Relaxed structures: Sn5Te7

In Sn5Te7, every Te atom was replaced by S or Se. Each began in the structure of Sn5Te7, and the atoms and the lattice relaxed within its symmetry.

Sn5Te7 (P-3m1), relaxed in rev-vdW-DF2 (VASP):
{"group": "P-3m1", "cell": {"a": 4.373, "c": 23.14}, "sites": [["Sn", "1a", 0, 0, 0], ["Sn", "2d", "1/3", "2/3", 0.1653], ["Sn", "2d", "1/3", "2/3", 0.4169], ["Te", "1b", 0, 0, 0.5], ["Te", "2c", 0, 0, 0.2359], ["Te", "2d", "1/3", "2/3", 0.6542], ["Te", "2d", "1/3", "2/3", 0.9223]]}

Sn5S7 (P-3m1), relaxed in rev-vdW-DF2 (VASP):
{"group": "P-3m1", "cell": {"a": 3.903, "c": 21.3}, "sites": [["S", "1b", 0, 0, 0.5], ["S", "2c", 0, 0, 0.2305], ["S", "2d", "1/3", "2/3", 0.6451], ["S", "2d", "1/3", "2/3", 0.9236], ["Sn", "1a", 0, 0, 0], ["Sn", "2d", "1/3", "2/3", 0.1656], ["Sn", "2d", "1/3", "2/3", 0.419]]}

Sn5Se7 (P-3m1), relaxed in rev-vdW-DF2 (VASP):
{"group": "P-3m1", "cell": {"a": 4.087, "c": 21.863}, "sites": [["Se", "1b", 0, 0, 0.5], ["Se", "2c", 0, 0, 0.2337], ["Se", "2d", "1/3", "2/3", 0.6504], ["Se", "2d", "1/3", "2/3", 0.9232], ["Sn", "1a", 0, 0, 0], ["Sn", "2d", "1/3", "2/3", 0.1661], ["Sn", "2d", "1/3", "2/3", 0.4173]]}

Sn5Se7 (P-3m1), held on the lattice of Sn5Te7, relaxed in r2SCAN+rVV10 (VASP):
{"group": "P-3m1", "cell": {"a": 4.317, "c": 23.709}, "sites": [["Se", "1b", 0, 0, 0.5], ["Se", "2c", 0, 0, 0.1987], ["Se", "2d", "1/3", "2/3", 0.6259], ["Se", "2d", "1/3", "2/3", 0.937], ["Sn", "1a", 0, 0, 0], ["Sn", "2d", "1/3", "2/3", 0.1439], ["Sn", "2d", "1/3", "2/3", 0.429]]}

Sn5Se7 (P-3m1), held on the lattice of Sn5Te7, relaxed in rev-vdW-DF2 (VASP):
{"group": "P-3m1", "cell": {"a": 4.373, "c": 23.139}, "sites": [["Se", "1b", 0, 0, 0.5], ["Se", "2c", 0, 0, 0.2056], ["Se", "2d", "1/3", "2/3", 0.6304], ["Se", "2d", "1/3", "2/3", 0.9344], ["Sn", "1a", 0, 0, 0], ["Sn", "2d", "1/3", "2/3", 0.1489], ["Sn", "2d", "1/3", "2/3", 0.4265]]}
